Relaxed structures: P63/mmc Ti2AlN(0001) on F-43m ZnSe(111)A

7 cells of Ti2AlN(0001) on 4 of ZnSe(111)A, with [41-50] along [10-1]; the film is strained by +1.4% and +1.4% in the plane and −0.7% along its normal. The learned potential PET-MAD placed the film on the substrate, for up to three pairs of terminations. DFT then relaxed up to 6 Å on each side of the interface, with the rest of the substrate held and the rest of the film rigid, and the same atoms of each slab alone.

The interface (14 Al, 14 N, 28 Se, 28 Ti and 28 Zn atoms), relaxed in r2SCAN+rVV10:
112
Lattice="7.9828 0 0 -3.9914 6.9133 0 0 0 48" pbc="T T F"
Zn 5.972 1.14 7.223
Se -1.987 5.759 7.889
Se -0.062 2.266 7.987
Se 4.044 2.282 8.016
Se 2.007 5.814 8.021
Zn 1.977 3.442 8.754
Zn -1.993 3.614 8.937
Zn -3.844 6.835 8.939
Zn -0.131 6.833 8.942
Se 1.993 3.455 11.233
Se -1.996 3.461 11.363
Se -3.987 6.91 11.364
Se -0.004 6.912 11.368
Zn 1.996 1.152 12.137
Zn 5.987 1.152 12.137
Zn 0 4.609 12.137
Zn 3.991 4.609 12.137
Se 1.996 1.152 14.581
Se 5.987 1.152 14.581
Se 0 4.609 14.581
Se 3.991 4.609 14.581
Zn 0 2.304 15.396
Zn 3.991 2.304 15.396
Zn -1.996 5.761 15.396
Zn 1.996 5.761 15.396
Se 0 2.304 17.84
Se 3.991 2.304 17.84
Se -1.996 5.761 17.84
Se 1.996 5.761 17.84
Zn 0 0 18.654
Zn 3.991 0 18.654
Zn -1.996 3.457 18.654
Zn 1.996 3.457 18.654
Se 0 0 21.099
Se 3.991 0 21.099
Se -1.996 3.457 21.099
Se 1.996 3.457 21.099
Zn 1.996 1.152 21.913
Zn 5.987 1.152 21.913
Zn 0 4.609 21.913
Zn 3.991 4.609 21.913
Se 5.87 1.076 24.321
Se 4.063 4.663 24.285
Se 2.042 1.24 24.351
Se 0.007 4.545 24.701
Zn -0.094 2.088 25.125
Zn -2.022 5.885 25.161
Zn 2.123 5.736 25.261
Zn 4.037 2.425 25.388
Zn 2.689 2.225 27.497
Zn 5.071 3.201 27.52
Zn 0.001 4.298 27.534
Se -0.402 1.553 27.585
Se 4.601 0.322 27.749
Se 2.75 5.045 27.691
Se -2.234 6.026 27.651
Ti 4.028 6.543 29.462
Ti 2.912 0.568 29.581
Ti 5.776 1.603 29.573
Ti 0.646 2.583 29.614
Ti -1.672 4.562 29.634
Ti 1.191 5.568 29.606
Ti 3.453 3.572 29.689
N 1.185 0.94 30.72
N -1.077 2.933 30.739
N 2.335 6.876 30.733
N 4.049 1.931 30.752
N 1.751 3.907 30.764
N 4.609 4.905 30.753
N -0.527 5.877 30.76
Ti 4.601 0.301 31.886
Ti -0.522 1.274 31.872
Ti 2.333 2.245 31.9
Ti 5.2 3.248 31.9
Ti 0.066 4.25 31.898
Ti 2.91 5.251 31.876
Ti -2.25 6.224 31.869
Al 2.9 0.623 34.113
Al 5.751 1.611 34.113
Al 0.619 2.598 34.113
Al 3.47 3.586 34.113
Al -1.662 4.574 34.113
Al 1.189 5.561 34.113
Al 4.04 6.549 34.113
Ti 4.611 0.292 36.309
Ti -0.52 1.28 36.309
Ti 2.33 2.267 36.309
Ti 5.182 3.255 36.309
Ti 0.05 4.242 36.309
Ti 2.901 5.23 36.309
Ti -2.231 6.218 36.309
N 1.19 0.95 37.449
N 4.042 1.938 37.449
N -1.09 2.926 37.449
N 1.761 3.913 37.449
N 4.612 4.901 37.449
N -0.52 5.888 37.449
N 2.331 6.876 37.449
Ti 2.904 0.621 38.609
Ti 5.755 1.609 38.609
Ti 0.623 2.596 38.609
Ti 3.474 3.584 38.609
Ti -1.658 4.572 38.609
Ti 1.193 5.559 38.609
Ti 4.044 6.547 38.609
Al 4.62 0.295 40.827
Al -0.512 1.283 40.827
Al 2.339 2.271 40.827
Al 5.19 3.258 40.827
Al 0.058 4.246 40.827
Al 2.909 5.233 40.827
Al -2.222 6.221 40.827

The slab of F-43m ZnSe(111)A alone (28 Se and 28 Zn atoms), relaxed in r2SCAN+rVV10:
56
Lattice="7.9828 0 0 -3.9914 6.9133 0 0 0 33.6" pbc="T T F"
Zn 5.972 1.14 6.55
Se -1.987 5.759 7.217
Se -0.062 2.266 7.315
Se 4.044 2.282 7.344
Se 2.007 5.814 7.348
Zn 1.977 3.442 8.081
Zn -1.993 3.614 8.265
Zn -3.844 6.835 8.266
Zn -0.131 6.833 8.269
Se 1.993 3.455 10.56
Se -1.996 3.461 10.69
Se -3.987 6.91 10.692
Se -0.004 6.912 10.695
Zn 1.996 1.152 11.464
Zn 5.987 1.152 11.464
Zn 0 4.609 11.464
Zn 3.991 4.609 11.464
Se 1.996 1.152 13.908
Se 5.987 1.152 13.908
Se 0 4.609 13.908
Se 3.991 4.609 13.908
Zn 0 2.304 14.723
Zn 3.991 2.304 14.723
Zn -1.996 5.761 14.723
Zn 1.996 5.761 14.723
Se 0 2.304 17.167
Se 3.991 2.304 17.167
Se -1.996 5.761 17.167
Se 1.996 5.761 17.167
Zn 0 0 17.982
Zn 3.991 0 17.982
Zn -1.996 3.457 17.982
Zn 1.996 3.457 17.982
Se 0 0 20.426
Se 3.991 0 20.426
Se -1.996 3.457 20.426
Se 1.996 3.457 20.426
Zn 1.996 1.152 21.241
Zn 5.987 1.152 21.241
Zn 0 4.609 21.241
Zn 3.991 4.609 21.241
Se 1.987 1.147 23.677
Se 5.989 1.147 23.677
Se -0.003 4.606 23.696
Se 3.989 4.613 23.677
Zn -0.004 2.291 24.539
Zn 3.988 2.303 24.453
Zn -2.007 5.764 24.54
Zn 2.002 5.764 24.537
Se 3.989 2.303 26.941
Se -0.003 2.099 26.986
Zn -1.857 3.535 27.05
Zn 1.851 3.535 27.048
Se -2.172 5.859 26.986
Se 2.167 5.859 26.983
Zn -0.002 6.75 27.049

The strained slab of P63/mmc Ti2AlN(0001) alone (14 Al, 14 N and 28 Ti atoms), relaxed in r2SCAN+rVV10:
56
Lattice="7.9828 0 0 -3.9914 6.9133 0 0 0 25.6" pbc="T T F"
Ti 2.917 0.603 7.188
Ti 5.768 1.59 7.188
Ti 0.637 2.578 7.188
Ti 3.487 3.565 7.188
Ti -1.645 4.553 7.188
Ti 1.207 5.541 7.188
Ti 4.058 6.528 7.188
N 1.197 0.935 8.299
N 4.048 1.923 8.299
N -1.083 2.91 8.299
N 1.768 3.898 8.299
N 4.619 4.886 8.299
N -0.513 5.873 8.299
N 2.338 6.861 8.299
Ti 4.613 0.277 9.453
Ti -0.519 1.264 9.453
Ti 2.332 2.252 9.453
Ti 5.183 3.24 9.453
Ti 0.051 4.227 9.453
Ti 2.902 5.215 9.453
Ti -2.23 6.202 9.453
Al 2.905 0.614 11.681
Al 5.756 1.601 11.681
Al 0.624 2.589 11.681
Al 3.475 3.577 11.681
Al -1.657 4.564 11.681
Al 1.194 5.552 11.681
Al 4.045 6.54 11.681
Ti 4.617 0.283 13.876
Ti -0.515 1.27 13.876
Ti 2.336 2.258 13.876
Ti 5.187 3.246 13.876
Ti 0.055 4.233 13.876
Ti 2.906 5.221 13.876
Ti -2.226 6.208 13.876
N 1.196 0.941 15.017
N 4.047 1.929 15.017
N -1.085 2.917 15.017
N 1.766 3.904 15.017
N 4.617 4.892 15.017
N -0.515 5.879 15.017
N 2.336 6.867 15.017
Ti 2.909 0.612 16.177
Ti 5.76 1.6 16.177
Ti 0.629 2.587 16.177
Ti 3.48 3.575 16.177
Ti -1.652 4.562 16.177
Ti 1.199 5.55 16.177
Ti 4.05 6.538 16.177
Al 4.625 0.286 18.394
Al -0.506 1.274 18.394
Al 2.345 2.261 18.394
Al 5.196 3.249 18.394
Al 0.064 4.237 18.394
Al 2.915 5.224 18.394
Al -2.217 6.212 18.394

The interface (14 Al, 14 N, 28 Se, 28 Ti and 28 Zn atoms), relaxed in r2SCAN+rVV10:
112
Lattice="7.9828 0 0 -3.9914 6.9133 0 0 0 48" pbc="T T F"
Se 3.997 2.266 6.702
Se -1.95 5.787 6.708
Se 1.966 5.786 6.704
Zn 4 0.006 7.682
Zn 2.423 3.704 7.73
Zn 5.571 3.703 7.731
Zn 3.998 6.431 7.73
Se 0.004 0.018 10.104
Se 3.994 0.002 10.131
Se 1.983 3.449 10.104
Se -1.98 3.45 10.108
Zn 2.017 1.144 10.928
Zn 5.972 1.144 10.927
Zn 0.002 4.631 10.927
Zn 3.991 4.611 10.936
Se 1.996 1.152 13.373
Se 5.987 1.152 13.373
Se 0 4.609 13.373
Se 3.991 4.609 13.373
Zn 0 2.304 14.188
Zn 3.991 2.304 14.188
Zn -1.996 5.761 14.188
Zn 1.996 5.761 14.188
Se 0 2.304 16.633
Se 3.991 2.304 16.633
Se -1.996 5.761 16.633
Se 1.996 5.761 16.633
Zn 0 0 17.447
Zn 3.991 0 17.447
Zn -1.996 3.457 17.447
Zn 1.996 3.457 17.447
Se 0 0 19.892
Se 3.991 0 19.892
Se -1.996 3.457 19.892
Se 1.996 3.457 19.892
Zn 1.996 1.152 20.706
Zn 5.987 1.152 20.706
Zn 0 4.609 20.706
Zn 3.991 4.609 20.706
Se 1.996 1.152 23.151
Se 5.987 1.152 23.151
Se 0 4.609 23.151
Se 3.991 4.609 23.151
Zn -0.028 2.301 23.918
Zn 4.018 2.299 23.913
Zn 2 5.78 23.96
Zn -1.985 5.753 24.075
Se -0.28 2.24 26.321
Se 4.159 2.294 26.311
Se 1.991 5.703 26.447
Zn 1.912 3.304 26.475
Se -1.973 5.833 26.567
Zn -2.018 3.604 27.629
Zn 0.144 6.886 27.633
Zn 3.894 6.79 27.666
Se 1.97 1.783 28.487
Ti -1.315 2.44 30.133
Ti 4.363 4.432 30.117
Ti -0.791 5.343 30.088
Ti 2.088 6.36 30.076
Ti 0.907 0.417 30.231
Ti 3.792 1.41 30.151
Ti 1.516 3.423 30.203
N 5.54 1.088 31.224
N 0.922 5.085 31.246
N 2.667 0.1 31.253
N 0.383 2.086 31.294
N 3.235 3.083 31.262
N -1.911 4.05 31.262
N 3.77 6.003 31.303
Ti 7.205 0.762 32.42
Ti 2.099 1.746 32.432
Ti 4.945 2.733 32.4
Ti -0.192 3.74 32.422
Ti 2.655 4.72 32.42
Ti -2.457 5.691 32.424
Ti 0.388 6.696 32.392
Al 0.95 0.429 34.64
Al 3.801 1.417 34.64
Al -1.331 2.405 34.64
Al 1.52 3.392 34.64
Al 4.371 4.38 34.64
Al -0.76 5.368 34.64
Al 2.091 6.355 34.64
Ti 7.221 0.757 36.835
Ti 2.09 1.744 36.835
Ti 4.941 2.732 36.835
Ti -0.191 3.719 36.835
Ti 2.66 4.707 36.835
Ti -2.472 5.695 36.835
Ti 0.379 6.682 36.835
N 2.66 0.098 37.975
N 5.511 1.085 37.975
N 0.379 2.073 37.975
N 3.23 3.061 37.975
N -1.902 4.048 37.975
N 0.949 5.036 37.975
N 3.801 6.024 37.975
Ti 0.951 0.425 39.136
Ti 3.802 1.412 39.136
Ti -1.33 2.4 39.136
Ti 1.521 3.387 39.136
Ti 4.372 4.375 39.136
Ti -0.76 5.363 39.136
Ti 2.091 6.35 39.136
Al 7.229 0.751 41.353
Al 2.097 1.739 41.353
Al 4.948 2.726 41.353
Al -0.184 3.714 41.353
Al 2.667 4.701 41.353
Al -2.465 5.689 41.353
Al 0.386 6.677 41.353

The slab of F-43m ZnSe(111)A alone (28 Se and 28 Zn atoms), relaxed in r2SCAN+rVV10:
56
Lattice="7.9828 0 0 -3.9914 6.9133 0 0 0 35.84" pbc="T T F"
Se 3.997 2.266 6.792
Se -1.95 5.787 6.799
Se 1.966 5.786 6.794
Zn 4 0.006 7.772
Zn 2.423 3.704 7.82
Zn 5.571 3.703 7.821
Zn 3.998 6.431 7.82
Se 0.004 0.018 10.195
Se 3.994 0.002 10.221
Se 1.983 3.449 10.194
Se -1.98 3.45 10.198
Zn 2.017 1.144 11.018
Zn 5.972 1.144 11.017
Zn 0.002 4.631 11.017
Zn 3.991 4.611 11.027
Se 1.996 1.152 13.464
Se 5.987 1.152 13.464
Se 0 4.609 13.464
Se 3.991 4.609 13.464
Zn 0 2.304 14.278
Zn 3.991 2.304 14.278
Zn -1.996 5.761 14.278
Zn 1.996 5.761 14.278
Se 0 2.304 16.723
Se 3.991 2.304 16.723
Se -1.996 5.761 16.723
Se 1.996 5.761 16.723
Zn 0 0 17.538
Zn 3.991 0 17.538
Zn -1.996 3.457 17.538
Zn 1.996 3.457 17.538
Se 0 0 19.982
Se 3.991 0 19.982
Se -1.996 3.457 19.982
Se 1.996 3.457 19.982
Zn 1.996 1.152 20.797
Zn 5.987 1.152 20.797
Zn 0 4.609 20.797
Zn 3.991 4.609 20.797
Se 1.996 1.152 23.241
Se 5.987 1.152 23.241
Se 0 4.609 23.241
Se 3.991 4.609 23.241
Zn -0.004 2.307 23.964
Zn 3.998 2.307 23.97
Zn -1.994 5.755 23.971
Zn 1.998 5.759 24.338
Se 0.011 2.3 26.376
Se 3.989 2.306 26.386
Se -1.999 5.766 26.386
Zn -1.988 3.455 26.594
Se 1.993 5.765 26.999
Zn 0.237 0.138 27.547
Zn 3.754 0.139 27.546
Zn 1.998 3.187 27.545
Se 1.997 1.155 29.076
